Relaxed structures: amorphous SiO2/HfO2 with an oxide layer of 50% Nd and 50% Rb

Each slab has the added oxide between SiO2 below and HfO2 above. Learned potentials melted, quenched and relaxed it. DFT then relaxed only its middle, for up to 12 steps.

A slab (Hf24Nd4O104Rb4Si24), relaxed in r2SCAN:
160
Lattice="10.5 0 0 0 10.5 0 0 0 29" pbc="T T F"
O 1.498 8.148 5.004
O 4.139 8.991 5.133
O 9.318 9.075 5.106
O 3.448 6.298 5.423
O 6.758 9.815 5.373
Si 2.994 7.885 5.607
Si 0.307 8.926 5.795
O 0.81 10.486 5.898
Si 8.231 9.89 6.032
Si 5.265 9.789 6.059
O 5.073 0.924 6.234
O 8.931 0.849 6.423
O 4.364 3.748 6.464
O 0.397 2.699 6.676
Si 3.603 5.219 6.684
Si 0.012 1.104 6.786
Si 4.455 2.186 7.071
O 2.082 4.79 7.115
O 2.825 8.132 7.214
O 10.45 8.149 7.213
O 2.952 1.601 7.269
O 5.263 8.869 7.437
O 8.076 9.159 7.465
Si 1.056 3.74 7.785
O 4.382 6.175 7.792
O 8.307 6.559 7.884
Si 9.045 8.014 8.043
Si 4.171 7.804 8.073
O 0.596 0.721 8.284
O 5.297 2.321 8.47
Si 2.056 1.378 8.602
O 6.665 4.502 8.585
O 10.365 4.466 8.591
O 1.767 2.932 8.946
Si 7.437 5.833 9.112
Rb 8.26 0.929 9.538
Si 5.733 3.546 9.495
O 9.262 8.365 9.612
O 4.158 7.797 9.678
O 2.82 0.92 9.941
O 6.277 6.657 9.857
Si 9.912 4.545 10.128
O 4.696 4.604 10.076
O 8.551 5.391 10.204
Si 4.64 6.267 10.396
O 6.402 2.774 10.76
O 9.631 3.098 10.848
O 0.625 5.263 10.84
O 2.98 5.995 10.751
Si 9.835 8.474 11.168
O 0.867 8.192 11.345
O 2.4 3.265 11.362
Si 2.071 4.837 11.429
Si 2.589 1.637 11.464
O 9.498 10.035 11.618
O 1.205 0.936 11.893
O 4.961 6.602 12.034
O 8.826 7.566 12.089
Rb 6.377 9.23 12.102
O 3.79 1.358 12.43
Si 6.427 2.868 12.428
Si 9.427 3.122 12.497
Si 10.47 0.321 12.726
Nd 2.62 7.791 12.689
O 7.887 3.482 12.798
O 5.457 4.085 12.982
O 2.032 5.332 12.973
O 6.217 1.445 13.085
O 9.597 1.645 13.138
O 10.37 4.2 13.142
Si 5.55 5.712 13.296
O 7.083 6.198 13.481
Si 8.448 7.055 13.591
O 3.714 9.43 13.723
Si 0.675 5.484 14.002
O 0.331 9.932 13.979
Hf 4.571 0.654 14.234
O 9.638 6.218 14.283
O 1.381 7.018 14.461
O 4.674 5.909 14.603
O 8.236 8.326 14.577
O 5.934 9.877 15.083
O 0.986 4.533 15.293
O 3.079 1.605 15.393
Nd 0.021 8.444 15.71
O 5.649 1.963 15.751
Rb 8.807 2.605 15.763
Nd 4.392 3.909 15.79
Rb 3.417 7.932 16.296
Hf 7.095 8.889 16.27
O 5.884 7.609 17.091
Hf 2.349 1.213 17.202
Hf 1.158 4.942 17.15
O 8.816 8.158 17.236
O 3.092 4.92 17.428
O 0.807 6.874 17.39
O 0.984 10.105 17.394
O 0.992 2.718 17.513
O 5.973 3.939 17.61
O 4.021 0.003 17.674
Hf 5.688 1.657 17.699
O 7.1 10.29 17.764
O 3.836 2.539 18.004
O 10.112 4.649 18.387
O 7.521 2.143 18.544
Nd 9.64 6.934 18.961
Hf 5.921 7.213 18.976
O 7.529 6.044 19.081
Hf 7.221 4.045 19.285
Hf 3.81 4.26 19.275
O 4.42 6.145 19.261
O 2.039 1.003 19.437
O 9.71 1.115 19.439
Hf 0.229 2.929 19.416
Hf 0.583 10.092 19.425
Hf 7.717 0.341 19.598
O 5.622 0.85 19.72
Hf 3.899 10.287 19.671
O 2.004 3.76 20.021
O 5.393 8.809 20.029
O 2.148 8.957 20.033
O 9.12 9.114 19.961
O 5.514 3.596 20.14
O 8.966 3.539 20.19
O 0.306 4.957 21.722
O 3.806 4.953 21.726
O 7.287 4.956 21.727
O 0.304 10.208 21.728
O 3.789 10.2 21.722
O 7.309 10.202 21.727
O 0.3 2.434 21.925
O 3.799 2.424 21.909
O 7.294 2.43 21.915
O 0.304 7.68 21.915
O 3.803 7.676 21.917
O 7.306 7.68 21.925
Hf 2.052 3.547 22.206
Hf 5.544 3.549 22.21
Hf 9.047 3.545 22.208
Hf 2.053 8.798 22.208
Hf 5.552 8.791 22.206
Hf 9.056 8.799 22.214
Hf 0.301 0.961 23.311
Hf 3.796 0.96 23.303
Hf 7.297 0.963 23.306
Hf 0.304 6.213 23.305
Hf 3.802 6.21 23.31
Hf 7.301 6.209 23.311
O 2.054 2.112 23.734
O 5.544 2.11 23.734
O 9.043 2.11 23.733
O 2.054 4.92 23.677
O 5.547 4.917 23.688
O 9.049 4.92 23.674
O 2.052 7.362 23.735
O 5.551 7.359 23.737
O 9.057 7.36 23.737
O 2.048 10.169 23.683
O 5.547 10.169 23.67
O 9.054 10.171 23.685

A slab (Hf24Nd4O104Rb4Si24), relaxed in r2SCAN:
160
Lattice="10.5 0 0 0 10.5 0 0 0 29" pbc="T T F"
O 9.98 6.447 5.064
O 8.835 9.25 5.085
O 1.002 4.284 5.41
O 8.344 1.584 5.491
Si 9.176 7.733 5.702
O 3.7 4.014 5.827
O 8.813 4.104 5.805
O 4.013 0.08 5.865
O 2.123 1.965 5.931
Si 10.143 5.045 5.904
O 7.734 7.048 5.894
O 5.351 8.254 5.858
Si 8.335 0.041 6.013
O 6.27 3.27 6.076
Si 2.203 3.553 6.236
Si 7.845 2.907 6.327
O 1.362 9.98 6.289
O 5.545 5.747 6.446
O 6.756 10.362 6.353
Si 2.582 0.539 6.518
Si 5.262 9.753 6.482
Si 5.084 4.227 6.644
Si 6.294 7.138 6.575
O 10.095 8.07 6.999
O 9.394 0.018 7.269
Si 0.196 9.522 7.354
O 10.331 5.324 7.507
O 1.98 3.914 7.824
O 7.871 2.614 7.941
O 2.798 0.661 8.117
O 6.611 7.559 8.123
O 4.989 9.603 8.069
O 4.756 4.007 8.213
Si 0.583 4.335 8.553
O 10.26 2.956 8.726
O 0.914 9.46 8.803
Si 1.977 0.029 9.341
Si 8.745 2.888 9.282
Si 4.697 9.666 9.621
Si 4.424 4.403 9.78
O 3.858 5.961 9.931
O 8.66 4.344 10.04
O 0.779 4.975 9.998
Nd 7.535 7.685 10.113
O 3.155 9.751 10.101
O 5.47 0.387 10.338
O 1.177 1.02 10.295
O 8.388 1.709 10.302
O 9.517 6.836 10.307
O 5.113 8.245 10.345
O 3.319 3.411 10.447
Si 9.838 5.334 10.682
O 5.726 4.392 10.811
O 8.269 9.605 11.022
Si 4.185 7.079 11.05
Si 8.366 0.63 11.506
O 2.999 7.835 11.85
Si 5.378 0.738 11.938
Si 0.954 0.951 11.897
Si 3.167 3.083 12.058
O 5.139 6.47 12.216
O 9.871 0.804 12.251
O 4.44 2.01 12.27
Si 6.061 5.059 12.309
O 10.058 5.135 12.274
O 7.582 5.693 12.277
O 6.948 0.86 12.399
O 1.766 2.244 12.435
O 1.77 10.147 12.466
Rb 10.322 8.044 12.612
O 4.533 9.985 12.636
Si 3.082 9.209 12.79
O 3.148 4.308 13.042
Si 8.741 4.848 13.228
O 8.407 3.306 13.315
O 5.774 4.394 13.71
O 2.899 8.686 14.274
Nd 3.916 6.041 14.58
O 8.934 5.427 14.713
Rb 3.504 1.379 14.881
Rb 0.563 3.274 15.053
O 10.117 8.37 15.225
Rb 7.437 9.61 15.267
Nd 7.294 3.272 15.415
O 5.623 6.834 15.635
O 2.093 6.636 15.755
Hf 1.39 8.602 15.816
O 5.86 1.558 15.874
O 8.938 1.671 15.952
O 1.786 10.458 16.52
Nd 9.278 6.365 16.86
O 7.237 5.119 17.204
O 0.672 4.982 17.398
O 3.983 5.167 17.358
O 3.791 2.508 17.608
Hf 5.734 6.528 17.561
O 0.755 7.789 17.606
O 7.465 7.789 17.567
O 3.859 7.719 17.679
Hf 5.666 1.447 17.823
O 0.509 2.2 17.824
O 7.399 2.683 17.779
Hf 2.277 6.253 17.826
Hf 9.044 1.387 17.863
Hf 2.307 1.153 18.11
O 4.262 0.045 18.207
O 7.168 0.146 18.255
O 9.57 10.044 18.531
Hf 0.435 3.846 19.127
O 9.222 5.029 19.066
Hf 3.991 3.911 19.158
Hf 7.463 4.111 19.184
Hf 3.835 8.914 19.238
Hf 7.645 8.924 19.154
O 5.688 5.167 19.308
Hf 0.469 8.857 19.288
O 2.243 4.954 19.398
O 2.037 10.15 19.386
O 5.611 2.542 19.639
O 5.747 8.085 19.575
O 2.261 2.472 19.717
O 9.187 2.526 19.659
O 2.215 7.616 19.691
O 9.251 7.792 19.738
O 0.459 3.697 21.329
O 3.958 3.696 21.332
O 7.462 3.7 21.335
O 0.464 8.946 21.341
O 3.973 8.95 21.34
O 7.468 8.951 21.345
O 0.464 1.172 21.523
O 3.964 1.173 21.53
O 7.464 1.177 21.536
O 0.464 6.425 21.528
O 3.964 6.426 21.527
O 7.464 6.427 21.534
Hf 2.213 2.291 21.814
Hf 5.713 2.292 21.821
Hf 9.215 2.292 21.817
Hf 2.215 7.542 21.822
Hf 5.715 7.543 21.826
Hf 9.215 7.545 21.827
Hf 0.462 4.955 22.912
Hf 3.96 4.956 22.914
Hf 7.462 4.957 22.919
Hf 0.466 10.21 22.919
Hf 3.965 10.208 22.921
Hf 7.465 10.209 22.926
O 2.212 0.859 23.345
O 5.712 0.859 23.35
O 9.219 0.86 23.347
O 2.211 3.666 23.282
O 5.711 3.666 23.288
O 9.213 3.668 23.286
O 2.213 6.106 23.343
O 5.71 6.106 23.349
O 9.215 6.107 23.347
O 2.217 8.917 23.291
O 5.716 8.919 23.296
O 9.216 8.918 23.299

A slab (Hf24Nd4O104Rb4Si24), relaxed in r2SCAN:
160
Lattice="10.5 0 0 0 10.5 0 0 0 29" pbc="T T F"
O 6.786 10.088 5.012
O 1.712 0.873 5.14
O 9.535 0.22 5.217
O 4.285 0.281 5.205
O 4.627 8.132 5.271
O 4.343 5.45 5.518
O 7.779 2.079 5.571
O 3.583 2.873 5.563
O 2.183 6.984 5.586
Si 5.308 9.598 5.622
Si 8.001 0.454 5.749
Si 3.167 1.306 5.772
O 9.868 6.897 5.896
Si 0.483 0.132 5.951
Si 3.774 6.914 5.982
O 8.024 4.979 6.162
O 0.832 9.074 6.225
Si 4.42 4.039 6.346
Si 0.841 7.464 6.374
Si 7.532 3.424 6.495
O 5.934 3.531 6.553
Si 8.569 6.41 6.785
O 7.524 7.674 7.027
O 5.565 9.463 7.219
O 7.997 10.326 7.279
O 0.487 0.898 7.398
O 3.092 1.121 7.378
O 3.866 6.94 7.627
O 8.294 2.97 7.846
Si 7.041 9.083 7.781
O 3.903 4.361 7.86
O 1.005 6.893 7.898
Si 1.804 0.98 8.343
O 9.058 6.115 8.296
Si 3.947 5.738 8.733
Si 10.418 6.613 9.055
O 1.877 10.129 9.21
O 1.864 2.296 9.254
O 5.555 5.869 9.289
Si 8.377 2.483 9.423
O 6.813 8.975 9.381
O 7.037 1.644 9.88
O 2.956 5.901 9.918
O 10.311 8.037 9.851
O 9.623 1.62 10.118
O 4.16 9.358 10.209
O 10.385 5.529 10.272
O 8.334 3.799 10.365
Si 5.701 9.066 10.562
Si 2.726 9.996 10.566
Si 2.572 2.548 10.679
O 4.098 3.139 10.669
Si 6.15 6.147 10.738
O 7.771 6.26 10.776
Si 8.949 5.15 10.935
O 2.809 0.955 11.281
Si 0.243 8.575 11.291
O 5.726 7.637 11.361
Si 6.78 1.279 11.452
O 1.843 8.949 11.477
O 1.684 3.462 11.588
O 9.901 9.902 11.615
O 6.123 10.281 11.566
Si 9.703 1.045 11.689
O 5.656 5.024 11.834
Si 4.855 3.575 12.037
O 8.175 1.16 12.254
O 5.971 2.403 12.261
Rb 3.03 6.469 12.417
O 10.455 7.494 12.479
O 9.184 5.1 12.553
O 0.158 1.567 12.849
O 3.995 3.703 13.383
Si 10.11 6.158 13.386
Rb 7.596 9.078 13.736
Nd 1.687 3.139 13.751
O 0.926 5.39 13.908
Rb 1.326 9.801 14.232
Rb 6.604 5.112 14.653
O 9.378 6.651 14.742
O 6.776 0.857 15.236
O 2.542 7.293 15.295
O 2.635 1.545 15.374
O 0.797 3.601 16.105
Nd 0.581 6.023 16.197
O 5.615 7.651 16.172
Nd 4.858 1.365 16.256
O 0.079 0.488 16.545
Nd 8.375 1.511 16.509
Hf 3.633 7.937 16.706
Hf 1.572 2.017 16.973
O 6.415 2.932 17.192
O 3.954 9.877 17.226
O 1.471 8.113 17.547
O 8.702 7.309 17.605
O 7.616 9.934 17.635
O 3.415 2.696 17.687
Hf 6.799 8.004 17.697
O 8.825 3.443 17.976
O 3.409 6.486 18.105
Hf 0.31 9.806 18.214
O 1.903 0.263 18.491
O 6.532 6.06 18.594
Hf 6.879 3.933 18.808
O 0.202 5.791 18.799
O 9.546 0.81 19.011
O 1.105 2.968 18.998
O 5.246 8.259 19.022
O 5.64 0.509 19.168
Hf 1.658 7.044 19.322
Hf 3.829 10.215 19.341
Hf 7.528 0.036 19.535
Hf 3.141 3.318 19.512
O 5.014 4.295 19.486
Hf 9.079 6.804 19.486
Hf 9.704 2.882 19.594
Hf 4.717 6.38 19.645
O 0.056 8.284 19.681
O 7.856 8.544 20.035
O 7.717 2.056 20.064
O 8.333 4.906 20.1
O 2.891 8.505 20.118
O 3.172 1.497 20.21
O 2.741 5.322 20.153
O 4.133 3.331 21.754
O 9.384 3.327 21.75
O 4.133 6.83 21.753
O 9.383 6.826 21.751
O 4.133 10.328 21.753
O 9.382 10.325 21.751
O 1.605 3.327 21.949
O 6.855 3.326 21.948
O 1.605 6.829 21.948
O 6.854 6.826 21.946
O 1.605 10.329 21.949
O 6.854 10.327 21.946
Hf 2.717 1.578 22.237
Hf 7.967 1.576 22.233
Hf 2.718 5.08 22.237
Hf 7.968 5.076 22.233
Hf 2.719 8.579 22.236
Hf 7.967 8.577 22.234
Hf 0.13 3.326 23.337
Hf 5.382 3.327 23.338
Hf 0.13 6.826 23.336
Hf 5.381 6.826 23.337
Hf 0.131 10.325 23.337
Hf 5.381 10.326 23.338
O 4.084 1.58 23.711
O 9.333 1.579 23.708
O 4.084 5.083 23.713
O 9.334 5.078 23.709
O 4.084 8.579 23.712
O 9.333 8.577 23.709
O 1.276 1.576 23.761
O 6.526 1.576 23.759
O 1.274 5.077 23.759
O 6.526 5.075 23.759
O 1.276 8.577 23.761
O 6.527 8.576 23.757

A slab (Hf24Nd4O104Rb4Si24), relaxed in r2SCAN:
160
Lattice="10.5 0 0 0 10.5 0 0 0 30" pbc="T T F"
O 7.376 3.233 5.314
O 6.539 0.26 5.722
Si 7.037 1.801 6.099
O 9.09 5.178 6.215
O 6.461 5.6 6.268
Si 7.638 4.477 6.355
O 8.537 1.467 6.627
O 4.227 7.091 6.728
O 10.352 9.984 6.684
O 5.668 2.308 6.839
O 6.605 8.215 6.787
O 0.634 2.072 6.907
O 10.481 7.232 6.942
Si 6.073 9.755 6.939
Si 5.798 6.813 7.097
O 4.453 9.65 7.076
Si 9.944 0.983 7.214
O 2.06 8.692 7.209
O 3.15 3.108 7.304
O 0.946 4.693 7.316
Si 10.15 5.696 7.34
Si 3.575 8.362 7.546
Si 0.469 8.68 7.46
Si 1.544 3.213 7.645
O 7.687 3.846 7.853
Si 4.573 2.698 7.965
O 6.627 10.364 8.355
O 5.784 6.479 8.705
O 9.738 0.863 8.814
O 9.519 5.755 8.833
O 4.537 1.378 8.921
O 5.279 3.87 8.88
O 0.088 8.867 9.042
O 3.736 7.984 9.135
O 1.504 2.949 9.233
Si 6.876 3.673 9.238
Si 5.978 0.838 9.486
O 6.858 2.11 9.813
Si 10.498 10.322 9.823
O 1.513 0.393 10.089
O 8.615 3.726 10.097
Si 9.413 5.083 10.299
Si 5.912 6.242 10.252
Si 1.698 2.019 10.533
O 6.569 4.828 10.538
Si 3.467 7.49 10.665
O 6.52 7.668 10.816
O 5.863 10.419 10.849
O 0.433 5.08 10.921
O 4.403 6.189 10.907
O 3.164 1.976 11.208
O 2.014 7.191 11.268
O 9.752 10.291 11.258
O 8.663 6.101 11.371
Si 5.877 8.939 11.536
O 0.595 2.34 11.625
O 4.224 8.637 11.653
Si 1.19 5.96 12.062
Rb 8.082 2.182 12.207
Rb 4.561 3.864 12.467
Nd 3.143 0.186 12.552
O 2.137 5.039 12.949
Si 10.239 10.28 12.86
Si 8.941 6.043 12.97
O 6.507 9.123 12.999
O 1.25 9.727 13.02
O 0.014 6.551 13.07
O 9.203 9.147 13.413
O 8.69 4.591 13.63
Nd 0.811 3.093 13.74
O 10.036 1.092 13.761
O 7.92 7.021 13.849
O 2.835 1.963 14.01
Si 7.785 8.662 13.965
Rb 3.754 6.878 14.867
O 4.272 0.068 15.061
Si 3.533 1.487 15.395
O 7.523 9.262 15.407
O 0.038 4.269 15.563
O 4.727 2.571 15.779
Nd 8.255 4.662 15.999
Rb 0.263 9.068 15.96
O 2.934 4.457 16.241
O 2.402 1.45 16.541
O 5.634 4.863 16.728
Si 4.354 3.853 16.781
O 5.544 7.769 16.84
Nd 5.876 9.959 16.755
Hf 1.099 5.045 16.95
O 8.571 2.698 17.046
O 9.61 6.306 16.987
O 2.048 6.926 17.129
O 4.024 3.053 18.206
O 0.922 3.355 18.22
Hf 5.797 6.555 18.314
O 3.942 0.203 18.422
O 7.804 0.259 18.396
O 0.571 0.622 18.527
Hf 2.473 1.682 18.546
Hf 9.275 1.69 18.478
O 7.589 5.335 18.484
O 4.056 5.486 18.671
O 0.659 5.826 18.938
Hf 9.151 6.707 18.875
Hf 2.6 6.869 19.024
O 7.322 7.851 19.116
O 4.46 7.895 19.305
O 9.735 8.541 19.497
O 9.268 3.095 19.919
O 2.092 8.538 19.96
Hf 7.725 9.615 20.029
O 5.944 3.019 20.132
Hf 4.229 4.082 20.132
Hf 0.709 4.196 20.13
Hf 4.013 9.655 20.089
Hf 0.599 9.857 20.149
O 2.425 3.029 20.239
Hf 7.479 4.207 20.204
O 5.897 10.332 20.535
O 9.317 0.369 20.621
O 2.373 0.458 20.565
O 5.881 5.565 20.585
O 9.275 5.6 20.617
O 2.398 5.556 20.661
O 0.615 4.387 22.261
O 4.109 4.388 22.259
O 7.612 4.392 22.255
O 0.609 9.638 22.257
O 4.118 9.639 22.255
O 7.608 9.64 22.258
O 7.612 1.668 22.442
O 4.112 6.915 22.449
O 0.611 1.663 22.457
O 4.114 1.663 22.451
O 0.614 6.913 22.453
O 7.611 6.915 22.45
Hf 5.864 0.548 22.74
Hf 2.361 0.55 22.74
Hf 9.359 0.55 22.741
Hf 2.362 5.798 22.745
Hf 5.861 5.8 22.74
Hf 9.361 5.801 22.74
Hf 0.612 3.136 23.845
Hf 4.114 3.132 23.842
Hf 7.612 3.134 23.837
Hf 0.612 8.384 23.84
Hf 4.113 8.384 23.84
Hf 7.611 8.385 23.841
O 2.361 4.426 24.219
O 5.86 4.425 24.21
O 9.36 4.428 24.212
O 2.362 9.677 24.209
O 5.861 9.676 24.216
O 9.357 9.677 24.213
O 2.363 1.985 24.268
O 5.866 1.983 24.265
O 9.357 1.986 24.268
O 2.364 7.236 24.268
O 5.86 7.234 24.267
O 9.361 7.236 24.266

A slab (Hf24Nd4O104Rb4Si24), relaxed in r2SCAN:
160
Lattice="10.5 0 0 0 10.5 0 0 0 30" pbc="T T F"
O 6.931 1.698 5.452
O 6.355 4.455 5.682
O 7.755 9.486 5.676
O 8.863 3.273 5.801
O 6.727 7.056 5.951
O 9.401 7.14 6.039
Si 7.271 3.165 6.096
Si 6.895 0.259 6.254
O 0.881 2.665 6.289
Si 8.002 7.991 6.338
O 5.298 10.439 6.256
O 4.234 6.1 6.366
Si 5.842 5.8 6.497
O 1.516 6.285 6.505
O 3.029 1.208 6.874
Si 10.006 3.238 6.938
O 3.01 3.944 6.896
Si 10.464 6.344 7.045
Si 2.876 5.554 7.09
Si 2.219 2.569 7.208
O 10.113 4.796 7.384
Si 4.367 0.51 7.459
O 7.133 3.147 7.709
O 7.339 0.576 7.812
O 8.03 8.326 7.923
O 6.109 5.636 8.084
O 9.803 2.257 8.257
O 5.075 1.674 8.362
O 4.183 9.731 8.421
O 10.271 7.116 8.469
Si 6.678 1.872 8.579
O 2.779 5.827 8.69
O 1.797 2.549 8.788
Si 8.895 7.682 9.127
Rb 1.466 9.253 9.321
Si 0.336 2.133 9.526
Si 6.445 6.113 9.585
O 5.772 7.672 9.572
O 8.037 6.441 9.745
Si 4.984 9.086 9.706
O 7.354 2.193 9.972
O 5.887 10.341 10.211
O 0.369 0.797 10.303
Si 2.734 5.832 10.321
O 9.171 8.79 10.342
O 6.21 4.632 10.381
O 10.325 3.386 10.467
O 1.483 6.827 10.795
O 3.816 8.899 10.806
Si 6.833 3.284 11.04
O 4.183 6.181 10.972
O 2.183 4.665 11.376
Si 6.148 0.505 11.685
O 7.694 0.111 11.909
O 5.888 2.158 11.869
Si 9.711 3.56 11.926
Si 8.851 9.453 11.852
O 8.08 3.697 11.963
Si 1.169 5.819 12.106
O 6.451 6.525 12.265
O 10.272 5.01 12.438
Si 3.873 9.15 12.416
Si 4.818 6.271 12.527
O 8.361 8.187 12.715
O 5.074 10.263 12.657
O 9.988 10.163 12.819
O 2.453 9.62 12.905
O 10.091 2.408 12.996
O 4.264 7.738 13.126
Rb 2.966 2.825 13.486
O 4.555 5.112 13.535
O 1.526 6.574 13.457
Si 7.448 7.092 13.461
Si 9.829 1.019 13.834
Rb 6.736 3.51 14.396
O 8.4 6.112 14.355
Hf 1.334 9.457 14.6
O 8.479 1.034 14.692
O 6.503 7.584 14.68
O 0.669 0.807 14.751
Nd 0.179 6 15.271
O 5.199 1.188 15.531
O 0.099 8.262 15.521
Nd 4.277 7.314 15.817
O 2.907 9.577 15.803
O 2.539 5.844 15.997
O 0.464 3.868 16.312
Hf 7.381 6.473 16.318
Nd 7.05 0.378 16.421
O 5.769 5.453 16.382
O 3.214 2.833 16.596
Hf 3.583 0.896 16.689
O 8.499 4.872 16.669
O 6.108 8.78 16.803
Hf 2.157 4.439 17.289
Hf 9.574 3.456 17.736
Nd 5.53 3.547 17.807
O 10.283 1.538 17.899
O 7.683 2.339 17.992
O 0.807 6.037 18.02
O 5.032 1.164 18.059
O 4.535 7.2 18.246
O 7.661 7.077 18.255
Rb 0.167 8.835 18.3
O 2.47 0.552 18.5
O 3.625 4.538 18.732
Hf 6.078 8.51 18.782
O 7.544 10.063 18.831
O 0.968 3.624 19.012
Hf 0.952 1.67 19.504
O 9.179 4.542 19.454
O 6.138 4.794 19.568
Hf 7.767 1.25 19.758
Hf 4.305 6.038 19.842
O 4.697 9.472 19.781
Hf 4.182 0.799 19.889
Hf 0.587 5.636 19.912
Hf 7.789 5.901 19.932
O 5.97 1.843 20.387
O 9.582 1.772 20.425
O 2.423 6.641 20.352
O 9.615 6.957 20.387
O 6.11 7.197 20.432
O 2.675 2.038 20.509
O 0.795 0.626 22.067
O 4.298 0.626 22.066
O 7.793 0.62 22.064
O 0.789 5.874 22.064
O 4.296 5.877 22.061
O 7.798 5.87 22.062
O 7.795 3.146 22.258
O 0.796 3.151 22.255
O 4.295 3.152 22.253
O 0.795 8.401 22.256
O 4.295 8.403 22.253
O 7.797 8.397 22.255
Hf 2.545 2.035 22.547
Hf 6.044 2.033 22.548
Hf 9.546 2.032 22.547
Hf 2.544 7.287 22.545
Hf 6.044 7.284 22.543
Hf 9.545 7.281 22.548
Hf 0.795 4.619 23.646
Hf 4.295 4.62 23.643
Hf 7.795 4.618 23.647
Hf 0.795 9.868 23.648
Hf 4.296 9.869 23.647
Hf 7.795 9.866 23.647
O 2.545 0.66 24.018
O 6.046 0.66 24.022
O 9.543 0.658 24.018
O 2.543 5.91 24.014
O 6.045 5.911 24.014
O 9.542 5.908 24.023
O 2.546 3.469 24.073
O 6.042 3.47 24.073
O 9.546 3.467 24.073
O 2.546 8.718 24.074
O 6.044 8.718 24.07
O 9.546 8.717 24.075

A slab (Hf24Nd4O104Rb4Si24), relaxed in r2SCAN:
160
Lattice="10.5 0 0 0 10.5 0 0 0 30" pbc="T T F"
O 0.493 5.216 5.423
O 2.573 7.153 5.611
O 10.473 7.84 5.866
O 10.097 2.412 6.027
Si 1.056 6.641 6.049
O 5.292 7.533 6.131
O 3.752 9.564 6.163
O 7.954 8.522 6.276
Si 0.107 3.94 6.415
O 7.368 5.939 6.491
Si 3.743 7.962 6.463
O 5.491 1.182 6.63
Si 6.806 7.455 6.746
Si 9.496 8.738 6.819
O 10.063 10.273 6.753
O 2.925 1.389 6.902
Si 4.159 0.345 7.055
Si 9.605 1.288 7.135
O 1.523 3.655 7.119
O 8.011 1.134 7.163
O 6.892 3.44 7.284
O 9.396 4.462 7.353
Si 7.82 4.749 7.516
Si 6.64 1.864 7.561
O 1.114 6.364 7.641
Si 2.595 2.684 7.793
O 3.295 7.754 8.028
O 3.906 3.559 8.112
O 6.683 7.696 8.358
O 9.544 8.254 8.38
O 10.08 1.79 8.629
O 5.128 5.672 8.58
O 4.412 10.347 8.592
Si 2.109 6.927 8.773
O 7.615 5.301 9.035
O 6.284 1.548 9.126
O 1.032 10.186 9.127
O 2.072 2.208 9.229
Si 4.027 4.717 9.233
Si 6.416 6.373 9.243
Si 0.802 1.252 9.534
Si 0.079 8.887 9.479
O 2.72 5.64 9.558
Si 5.171 0.619 9.844
O 1.218 7.767 9.845
O 9.557 9.411 10.6
O 4.099 1.45 10.737
O 4.472 4.016 10.66
O 6.194 6.671 10.757
O 6.018 10.323 11.02
O 0.245 1.321 11.05
Si 9.764 0.132 11.644
Si 4.581 2.726 11.693
Rb 4.375 8.119 11.868
O 8.346 0.784 12.011
O 6.179 2.273 12.011
Rb 7.694 4.855 11.987
Si 6.736 0.738 12.216
O 0.17 10.02 12.781
O 3.886 2.91 13.102
O 6.461 0.192 13.701
O 10.05 7.536 13.668
Rb 1.934 5.844 13.771
O 7.395 6.883 14.036
Si 0.24 8.975 14.04
Rb 1.54 1.733 14.078
O 1.831 8.857 14.28
O 9.255 5.039 14.463
Si 8.895 6.625 14.51
O 4.813 8.701 14.45
Si 5.702 9.955 14.977
O 9.867 9.834 15.096
O 4.314 5.045 15.447
O 4.457 0.42 15.46
Nd 4.781 2.88 15.558
Nd 5.8 6.839 15.74
Hf 3.122 9.234 15.908
O 9.09 7.256 16.037
O 6.623 9.351 16.182
O 3.506 7.442 16.344
Nd 8.857 3.706 16.441
O 0.672 5.69 16.359
O 0.175 1.399 16.546
O 6.942 2.286 16.495
O 2.732 2.786 16.645
Si 10.334 10.306 16.597
O 7.024 5.125 16.724
O 1.21 9.391 16.755
Si 10.088 6.582 17.117
Nd 2.747 5.348 17.189
O 9.166 9.891 17.641
O 3.397 9.77 17.951
O 0.02 3.519 18.119
O 9.079 5.783 18.146
O 5.649 0.297 18.243
Hf 1.545 2.22 18.169
O 5.273 3.757 18.323
O 6.098 7.32 18.325
O 0.234 7.527 18.261
Hf 7.137 9.418 18.283
Hf 6.595 2.067 18.467
Hf 6.843 5.351 18.712
O 0.943 0.284 18.839
O 7.944 3.517 18.846
Hf 1.79 8.814 18.828
O 2.932 6.989 18.884
O 2.437 4.059 19.081
O 7.919 0.769 19.25
O 3.083 1.746 19.569
O 8.348 8.717 19.74
Hf 4.262 0.127 19.773
Hf 9.714 0.11 19.854
Hf 9.653 3.959 19.893
Hf 4.522 7.442 19.909
Hf 4.079 3.541 19.962
Hf 9.496 7.1 19.968
O 5.511 1.985 20.344
O 5.258 5.496 20.253
O 8.098 5.624 20.325
O 5.705 9.106 20.271
O 10.442 2.07 20.355
O 0.307 5.523 20.418
O 0.335 8.867 20.408
O 3.126 9.047 20.361
O 4.376 0.254 22.029
O 9.627 0.251 22.025
O 4.376 3.758 22.031
O 9.628 3.752 22.021
O 4.376 7.254 22.032
O 9.625 7.251 22.022
O 6.906 0.25 22.215
O 1.656 0.25 22.228
O 1.657 3.749 22.225
O 6.907 3.75 22.216
O 6.903 7.248 22.223
O 1.657 7.252 22.227
Hf 0.544 2 22.51
Hf 5.791 2 22.506
Hf 0.544 5.5 22.507
Hf 5.789 5.498 22.514
Hf 0.543 8.999 22.51
Hf 5.791 9 22.509
Hf 8.377 0.248 23.607
Hf 3.13 0.25 23.616
Hf 3.129 3.75 23.617
Hf 8.379 3.748 23.606
Hf 8.38 7.247 23.608
Hf 3.129 7.25 23.618
O 1.984 2.001 24.042
O 4.426 2.003 23.983
O 7.233 1.998 24.03
O 9.675 2.003 23.981
O 1.983 5.501 24.037
O 4.426 5.501 23.993
O 7.234 5.496 24.036
O 9.675 5.498 23.978
O 1.985 9.001 24.041
O 4.428 9.003 23.987
O 7.235 9.001 24.03
O 9.676 8.996 23.981
